Relaxed structures: Zr3Fe2Ir

Films of Zr3Fe2Ir with (110) faces were cut to different thicknesses. Each has the bulk's composition, and bare surfaces. The in-plane lattice was held at the bulk's, and all atoms relaxed.

The (110) surface of Zr3Fe2Ir (P4/mmm), 4.5 Å film, spin-polarized, relaxed in r2SCAN:
12
Lattice="9.7985 0 0 0 4.5535 0 0 0 15.2507" pbc="T T F"
Zr 0 2.277 6.379
Zr 3.334 2.277 6.352
Zr 6.465 2.277 6.352
Ir 4.899 0 6.692
Fe 1.686 0 6.963
Fe 8.112 0 6.963
Fe 1.686 2.277 8.288
Fe 8.112 2.277 8.288
Ir 4.899 2.277 8.559
Zr 0 0 8.871
Zr 3.334 0 8.898
Zr 6.465 0 8.898

The (110) surface of Zr3Fe2Ir (P4/mmm), 4.5 Å film, spin-polarized, relaxed in PBEsol:
12
Lattice="9.5486 0 0 0 4.4969 0 0 0 15.2507" pbc="T T F"
Zr 0 2.248 6.409
Zr 3.195 2.248 6.394
Zr 6.353 2.248 6.394
Ir 4.774 0 6.694
Fe 1.586 0 6.968
Fe 7.962 0 6.968
Fe 1.586 2.248 8.282
Fe 7.962 2.248 8.282
Ir 4.774 2.248 8.556
Zr 0 0 8.841
Zr 3.195 0 8.856
Zr 6.353 0 8.856

The (110) surface of Zr3Fe2Ir (P4/mmm), 6.8 Å film, spin-polarized, relaxed in r2SCAN:
18
Lattice="9.7985 0 0 0 4.5535 0 0 0 17.5014" pbc="T T F"
Zr 0 2.277 6.422
Zr 3.3 2.277 6.364
Zr 6.499 2.277 6.364
Fe 1.607 0 6.619
Ir 4.899 0 6.628
Fe 8.191 0 6.619
Zr 0 0 8.751
Zr 3.245 0 8.751
Zr 6.554 0 8.751
Fe 1.673 2.277 8.751
Ir 4.899 2.277 8.751
Fe 8.126 2.277 8.751
Fe 1.607 0 10.882
Ir 4.899 0 10.874
Fe 8.191 0 10.882
Zr 0 2.277 11.079
Zr 3.3 2.277 11.138
Zr 6.499 2.277 11.138

The (110) surface of Zr3Fe2Ir (P4/mmm), 6.8 Å film, spin-polarized, relaxed in PBEsol:
18
Lattice="9.5486 0 0 0 4.4969 0 0 0 17.5014" pbc="T T F"
Zr 3.147 2.248 6.417
Zr 6.401 2.248 6.417
Zr 0 2.248 6.527
Ir 4.774 0 6.64
Fe 1.551 0 6.716
Fe 7.998 0 6.716
Zr 0 0 8.751
Zr 3.112 0 8.751
Zr 6.436 0 8.751
Fe 1.62 2.248 8.751
Ir 4.774 2.248 8.751
Fe 7.929 2.248 8.751
Fe 1.551 0 10.785
Fe 7.998 0 10.785
Ir 4.774 0 10.862
Zr 0 2.248 10.975
Zr 3.147 2.248 11.085
Zr 6.401 2.248 11.085

The (110) surface of Zr3Fe2Ir (P4/mmm), 9.0 Å film, spin-polarized, relaxed in r2SCAN:
24
Lattice="9.7985 0 0 0 4.5535 0 0 0 19.7522" pbc="T T F"
Zr 3.292 2.277 6.348
Zr 6.506 2.277 6.348
Zr 0 2.277 6.432
Fe 1.608 0 6.645
Ir 4.899 0 6.622
Fe 8.19 0 6.645
Fe 1.669 2.277 8.62
Fe 8.129 2.277 8.62
Zr 3.231 0 8.735
Zr 6.568 0 8.735
Ir 4.899 2.277 8.693
Zr 0 0 8.763
Zr 0 2.277 10.989
Zr 3.231 2.277 11.017
Zr 6.568 2.277 11.017
Fe 1.669 0 11.132
Ir 4.899 0 11.059
Fe 8.129 0 11.132
Fe 1.608 2.277 13.108
Ir 4.899 2.277 13.13
Fe 8.19 2.277 13.108
Zr 0 0 13.321
Zr 3.292 0 13.404
Zr 6.506 0 13.404

The (110) surface of Zr3Fe2Ir (P4/mmm), 9.0 Å film, spin-polarized, relaxed in PBEsol:
24
Lattice="9.5486 0 0 0 4.4969 0 0 0 19.7522" pbc="T T F"
Zr 3.141 2.248 6.42
Zr 6.408 2.248 6.42
Ir 4.774 0 6.636
Zr 0 2.248 6.553
Fe 1.572 0 6.795
Fe 7.977 0 6.795
Zr 3.099 0 8.733
Zr 6.449 0 8.733
Fe 1.603 2.248 8.699
Ir 4.774 2.248 8.705
Fe 7.946 2.248 8.699
Zr 0 0 8.773
Ir 4.774 0 11.047
Zr 0 2.248 10.979
Zr 3.099 2.248 11.019
Zr 6.449 2.248 11.019
Fe 1.603 0 11.053
Fe 7.946 0 11.053
Fe 1.572 2.248 12.957
Fe 7.977 2.248 12.957
Ir 4.774 2.248 13.116
Zr 0 0 13.2
Zr 3.141 0 13.332
Zr 6.408 0 13.332
